Relaxed point defects in MnFe5Si4 (R-3m)

Each is one defect in a periodic cell, named by the atoms that it adds and removes. Nearby atoms may have rearranged, and its site needn't be the most stable one. Unless it was free, the lattice is the bulk crystal's, which may come from another functional.

One Fe vacancy (Fe34Mn7Si28, net moment 23.5 μB), relaxed in r2SCAN:
69
Lattice="-1.9433 -5.6097 7.9526 -5.8298 -1.1219 -7.9526 3.8865 -4.4878 -7.9526" pbc="T T T"
Fe -1.943 -5.61 -13.474
Si -1.943 -5.61 -11.093
Fe -1.941 -7.862 -10.391
Fe -3.895 -4.486 -10.391
Fe 0.006 -4.481 -10.391
Si -3.838 -6.707 -9.483
Si -0.046 -6.702 -9.483
Si -1.946 -3.42 -9.483
Fe -3.878 -8.964 -8.818
Fe 1.929 -5.608 -8.818
Fe -3.881 -2.257 -8.818
Mn -1.944 -7.703 -7.987
Mn -3.756 -4.563 -7.987
Mn -0.13 -4.564 -7.987
Fe -3.916 -6.751 -7.049
Fe 0.031 -6.747 -7.049
Fe -1.945 -3.331 -7.049
Si -3.899 -8.986 -6.406
Si -1.943 -5.61 -6.429
Si 1.958 -5.615 -6.406
Si -3.889 -2.228 -6.406
Fe -1.946 -7.849 -5.518
Fe -3.882 -4.487 -5.518
Fe -0.002 -4.492 -5.518
Si -1.947 -10.089 -4.76
Si -5.82 -3.367 -4.76
Si 1.938 -3.374 -4.76
Si -3.886 -6.738 -4.738
Si 0.005 -6.728 -4.738
Si -1.949 -3.363 -4.738
Fe -3.89 -8.988 -3.968
Fe 0.005 -8.97 -3.977
Fe -5.827 -5.617 -3.977
Fe -1.943 -5.61 -3.97
Fe 1.956 -5.607 -3.968
Fe -3.896 -2.234 -3.968
Fe -0.008 -2.242 -3.977
Si -5.829 -7.854 -3.2
Si 1.943 -7.852 -3.2
Si -1.943 -7.847 -3.203
Si -3.881 -4.491 -3.203
Si -0.006 -4.49 -3.203
Si -1.944 -1.123 -3.2
Fe -3.888 -6.742 -2.42
Fe 0.01 -6.727 -2.42
Fe -1.952 -3.359 -2.42
Si 0.003 -8.972 -1.534
Si -5.828 -5.614 -1.534
Si -1.943 -5.61 -1.534
Si -0.004 -2.243 -1.534
Fe -1.957 -7.871 -0.868
Fe -3.895 -4.468 -0.868
Fe 0.021 -4.491 -0.868
Mn -3.888 -6.718 0.002
Mn -0.011 -6.74 0.002
Mn -1.931 -3.372 0.002
Mn 0 0 0.001
Fe -0.024 -8.996 0.856
Fe -5.836 -5.578 0.856
Fe -1.943 -5.61 0.878
Fe 0.03 -2.255 0.856
Si -1.942 -7.86 1.547
Si -3.893 -4.486 1.547
Si 0.005 -4.483 1.547
Fe -3.895 -6.715 2.434
Fe -0.01 -6.747 2.434
Fe -1.925 -3.366 2.434
Si -1.943 -5.61 3.207
Fe -1.943 -5.61 5.528
